Relaxed structures: Sr2AlNbO6

In Sr2AlNbO6, one Al atom in 4 was replaced by Cr, Te or Au. All runs used one cell of 40 atoms, in which the atoms and the lattice relaxed.

Cr substituting for Al in Sr2AlNbO6 (Fm-3m), 1 in 4, spin-polarized, relaxed in r2SCAN:
40
Lattice="-0.0005 7.8078 0 7.817 -0.0005 0 0 0 -7.8076" pbc="T T T"
O 3.912 5.816 -7.76
O 5.87 7.806 -7.801
O 0.004 1.945 -7.708
Sr 1.964 1.955 -5.857
Sr 5.858 1.955 -5.857
O 3.917 3.848 -5.894
Sr 1.965 5.848 -5.857
Sr 5.858 5.848 -5.857
O 0.016 7.699 -5.867
O 3.898 0.051 -5.825
O 7.813 4.002 -5.826
O 0.002 1.986 -4.012
O 3.91 5.885 -3.964
O 3.912 1.918 -3.857
Al 0.003 3.902 -3.91
O 1.925 3.901 -3.917
Nb 3.911 3.901 -3.91
O 5.897 3.902 -3.904
Nb 0.002 7.806 -3.91
O 1.993 7.806 -3.898
Al 3.911 7.805 -3.91
O 5.829 7.805 -3.923
O 0.003 5.817 -3.809
O 7.806 0.104 -1.954
Sr 1.964 1.954 -1.964
Sr 5.857 1.955 -1.964
O 0.009 3.8 -1.995
Sr 1.965 5.848 -1.964
Sr 5.858 5.848 -1.964
O 3.924 7.751 -1.996
O 3.905 3.955 -1.927
O 3.91 1.987 -0.06
O 0.001 5.858 -0.113
Nb 0.003 3.902 -0.007
O 1.993 3.902 0
Al 3.911 3.901 -0.007
O 5.829 3.9 -0.013
Cr 0.002 7.806 -0.007
O 1.952 7.805 -0.02
Nb 3.911 7.805 -0.007

Cr substituting for Al in Sr2AlNbO6 (Fm-3m), 1 in 4, spin-polarized, relaxed in PBEsol:
40
Lattice="-0.0015 7.7718 0 7.7945 -0.0015 0.0002 -0.0002 0 -7.7714" pbc="T T T"
O 1.986 3.885 -7.765
O 5.861 7.77 -7.757
O 3.9 5.789 -7.662
O 0.004 1.927 -7.623
O 3.912 3.768 -5.867
O 3.88 0.113 -5.798
Sr 1.957 1.944 -5.831
Sr 5.841 1.944 -5.83
O 7.784 4.033 -5.799
Sr 1.958 5.821 -5.831
Sr 5.841 5.822 -5.831
O 0.021 7.615 -5.849
O 0.002 1.976 -4.043
O 3.898 5.858 -4.007
Al 0.002 3.884 -3.892
O 1.919 3.883 -3.905
Nb 3.899 3.883 -3.892
O 5.879 3.883 -3.879
Nb 0.001 7.77 -3.892
O 1.985 7.77 -3.872
Al 3.898 7.769 -3.892
O 5.812 7.768 -3.912
O 3.901 1.908 -3.777
O 0.002 5.791 -3.741
Sr 1.957 1.944 -1.953
Sr 5.841 1.945 -1.954
O 0.015 3.733 -1.985
Sr 1.958 5.822 -1.954
Sr 5.841 5.821 -1.953
O 3.919 7.653 -1.986
O 7.777 0.151 -1.935
O 3.887 3.998 -1.918
O 0 5.84 -0.162
O 3.898 1.977 -0.122
Nb 0.002 3.884 -0.007
Al 3.899 3.883 -0.007
O 5.812 3.881 -0.02
Cr 0.001 7.77 -0.007
O 1.936 7.768 -0.027
Nb 3.899 7.769 -0.007

Cr substituting for Al in Sr2AlNbO6 (Fm-3m), 1 in 4, spin-polarized, relaxed in r2SCAN+rVV10:
40
Lattice="-0.0005 7.7875 0 7.7968 -0.0005 0.0001 -0.0001 0 -7.7874" pbc="T T T"
O 5.856 7.786 -7.781
O 0.003 1.938 -7.689
O 3.901 5.799 -7.74
O 3.907 3.838 -5.881
O 0.015 7.681 -5.854
O 3.888 0.051 -5.808
Sr 1.959 1.95 -5.842
Sr 5.843 1.949 -5.842
O 7.793 3.99 -5.809
Sr 1.959 5.833 -5.842
Sr 5.843 5.833 -5.842
O 0.002 1.983 -4
O 3.9 5.872 -3.953
Al 0.003 3.892 -3.9
O 1.919 3.891 -3.907
Nb 3.901 3.891 -3.9
O 5.883 3.891 -3.894
Nb 0.002 7.785 -3.9
O 1.989 7.786 -3.888
Al 3.901 7.785 -3.9
O 5.812 7.784 -3.913
O 3.902 1.911 -3.847
O 0.003 5.8 -3.801
Sr 1.959 1.949 -1.959
Sr 5.843 1.95 -1.959
O 0.009 3.792 -1.992
Sr 1.959 5.833 -1.959
Sr 5.843 5.833 -1.959
O 3.913 7.731 -1.992
O 7.786 0.102 -1.947
O 3.895 3.944 -1.92
O 3.9 1.983 -0.06
O 0.002 5.845 -0.111
Nb 0.003 3.892 -0.007
O 1.99 3.892 0
Al 3.901 3.891 -0.007
O 5.812 3.89 -0.013
Cr 0.002 7.785 -0.007
O 1.945 7.784 -0.02
Nb 3.901 7.785 -0.007

Te substituting for Al in Sr2AlNbO6 (Fm-3m), 1 in 4, relaxed in r2SCAN:
40
Lattice="0.042 7.9028 -0.0413 7.9015 0.042 0.0423 -0.0423 0.0413 -7.9021" pbc="T T T"
Te 7.851 0.087 -7.852
O 4.24 2.095 -7.852
O 1.988 3.785 -7.89
Nb -0.018 3.991 -7.885
O 5.964 7.762 -7.592
O 0.146 5.815 -7.408
O 0.179 0.344 -5.964
O 3.963 4.04 -5.968
Sr 2.046 2.091 -5.871
Sr 5.874 2.068 -5.874
O 3.748 7.92 -5.918
O 7.852 3.706 -5.844
Sr 2.08 5.912 -5.827
Sr 5.873 5.893 -5.849
O 5.845 0.088 -4.239
O 7.889 5.952 -4.152
O 3.9 1.972 -3.963
Al 0.001 3.951 -3.982
O 1.935 4.016 -3.979
Nb 3.958 3.983 -3.958
Al 3.982 7.941 -3.989
O 5.968 3.978 -3.9
O 3.98 6.006 -3.924
Nb 7.883 7.96 -3.948
O 1.997 7.877 -3.766
O 0.021 2.022 -3.749
Sr 2.029 2.113 -2.082
Sr 2.06 5.879 -2.06
O 7.402 7.797 -2.126
O 4.155 0.051 -1.988
Sr 5.85 2.07 -2.046
O 0.063 4.171 -1.997
Sr 5.827 5.859 -2.028
O 3.925 3.961 -1.935
O 7.59 1.978 -0.173
O 2.129 0.539 -0.143
O 3.766 5.945 -0.063
Nb 3.949 0.057 0.019
Al 3.991 3.959 0
O 5.918 4.195 -0.02

Te substituting for Al in Sr2AlNbO6 (Fm-3m), 1 in 4, relaxed in PBEsol:
40
Lattice="0.035 7.875 -0.0353 7.8746 0.035 0.0352 -0.0352 0.0353 -7.8748" pbc="T T T"
O 1.981 3.736 -7.864
Nb -0.014 3.969 -7.865
Te 7.832 0.074 -7.833
O 4.229 2.072 -7.82
O 5.895 7.686 -7.521
O 0.207 5.813 -7.406
O 0.221 0.385 -5.895
Sr 5.862 2.045 -5.862
Sr 2.058 2.086 -5.868
O 3.954 4.021 -5.946
O 3.688 7.889 -5.894
O 7.82 3.68 -5.835
Sr 5.867 5.849 -5.82
Sr 2.081 5.888 -5.801
O 5.835 0.087 -4.229
O 7.864 5.927 -4.169
O 3.886 1.961 -3.953
Al 0.002 3.936 -3.959
O 1.932 3.997 -3.971
Al 3.959 7.905 -3.971
Nb 3.944 3.963 -3.944
O 5.946 3.953 -3.886
O 3.97 5.975 -3.91
Nb 7.865 7.921 -3.938
O 0.019 2.013 -3.689
O 1.992 7.839 -3.712
Sr 5.821 2.039 -2.058
Sr 2.019 2.106 -2.081
O 7.402 7.703 -2.094
O 4.171 0.043 -1.98
O 0.068 4.194 -1.992
Sr 5.801 5.826 -2.019
Sr 2.048 5.859 -2.047
O 3.91 3.937 -1.932
O 2.094 0.503 -0.206
O 7.521 2.012 -0.219
O 3.712 5.915 -0.068
Nb 3.938 0.042 0.014
Al 3.971 3.948 -0.002
O 5.894 4.219 -0.018

Te substituting for Al in Sr2AlNbO6 (Fm-3m), 1 in 4, relaxed in r2SCAN+rVV10:
40
Lattice="0.0454 7.8789 -0.0451 7.8786 0.0454 0.045 -0.045 0.0451 -7.8788" pbc="T T T"
O 1.984 3.781 -7.866
Nb -0.02 3.979 -7.862
O 4.228 2.096 -7.828
O 5.951 7.744 -7.574
O 0.136 5.8 -7.372
O 0.175 0.349 -5.95
O 3.952 4.033 -5.952
Sr 2.039 2.087 -5.852
Sr 5.859 2.062 -5.858
O 3.738 7.898 -5.901
O 7.828 3.693 -5.825
Sr 2.075 5.899 -5.813
Sr 5.854 5.881 -5.834
O 5.825 0.093 -4.226
O 7.866 5.938 -4.14
O 3.888 1.969 -3.952
Al 0.001 3.942 -3.97
O 1.93 4.009 -3.97
Al 3.971 7.92 -3.979
Nb 3.947 3.975 -3.946
O 5.952 3.97 -3.888
O 3.97 5.992 -3.912
Nb 7.863 7.942 -3.942
O 1.995 7.856 -3.757
O 0.023 2.02 -3.737
Sr 2.022 2.108 -2.075
Sr 2.054 5.867 -2.054
O 7.375 7.785 -2.119
O 4.139 0.055 -1.983
Sr 5.834 2.068 -2.039
O 0.066 4.165 -1.995
Sr 5.813 5.847 -2.022
O 3.912 3.951 -1.929
O 7.575 1.97 -0.178
O 2.119 0.549 -0.136
O 3.757 5.926 -0.065
Nb 3.942 0.059 0.021
Al 3.979 3.951 -0.001
O 5.901 4.183 -0.023
Te 0.049 7.873 -0.048

Au substituting for Al in Sr2AlNbO6 (Fm-3m), 1 in 4, relaxed in r2SCAN:
{"group": "R-3", "cell": {"a": 11.162, "c": 13.599}, "sites": [["Al", "9d", 0, 0.5, 0.5], ["Au", "3b", 0, 0, 0.5], ["Nb", "3a", 0, 0, 0], ["Nb", "9e", 0, 0.5, 0], ["O", "18f", 0.0053, 0.7371, 0.2399], ["O", "18f", 0.0105, 0.7719, 0.7441], ["O", "18f", 0.0537, 0.88, 0.4126], ["O", "18f", 0.0805, 0.1688, 0.9159], ["Sr", "6c", 0, 0, 0.2505], ["Sr", "18f", 0.0092, 0.5029, 0.75]]}

Au substituting for Al in Sr2AlNbO6 (Fm-3m), 1 in 4, relaxed in PBEsol:
{"group": "R-3", "cell": {"a": 11.123, "c": 13.539}, "sites": [["Al", "9d", 0, 0.5, 0.5], ["Au", "3b", 0, 0, 0.5], ["Nb", "3a", 0, 0, 0], ["Nb", "9e", 0, 0.5, 0], ["O", "18f", 0.0062, 0.7359, 0.2392], ["O", "18f", 0.0109, 0.7739, 0.7435], ["O", "18f", 0.0507, 0.8774, 0.4126], ["O", "18f", 0.0798, 0.169, 0.9159], ["Sr", "6c", 0, 0, 0.2513], ["Sr", "18f", 0.01, 0.5027, 0.7502]]}

Au substituting for Al in Sr2AlNbO6 (Fm-3m), 1 in 4, relaxed in r2SCAN+rVV10:
{"group": "R-3", "cell": {"a": 11.133, "c": 13.555}, "sites": [["Al", "9d", 0, 0.5, 0.5], ["Au", "3b", 0, 0, 0.5], ["Nb", "3a", 0, 0, 0], ["Nb", "9e", 0, 0.5, 0], ["O", "18f", 0.0052, 0.7369, 0.2397], ["O", "18f", 0.0108, 0.7723, 0.744], ["O", "18f", 0.0531, 0.8795, 0.4128], ["O", "18f", 0.0804, 0.169, 0.9158], ["Sr", "6c", 0, 0, 0.2507], ["Sr", "18f", 0.0093, 0.5029, 0.75]]}
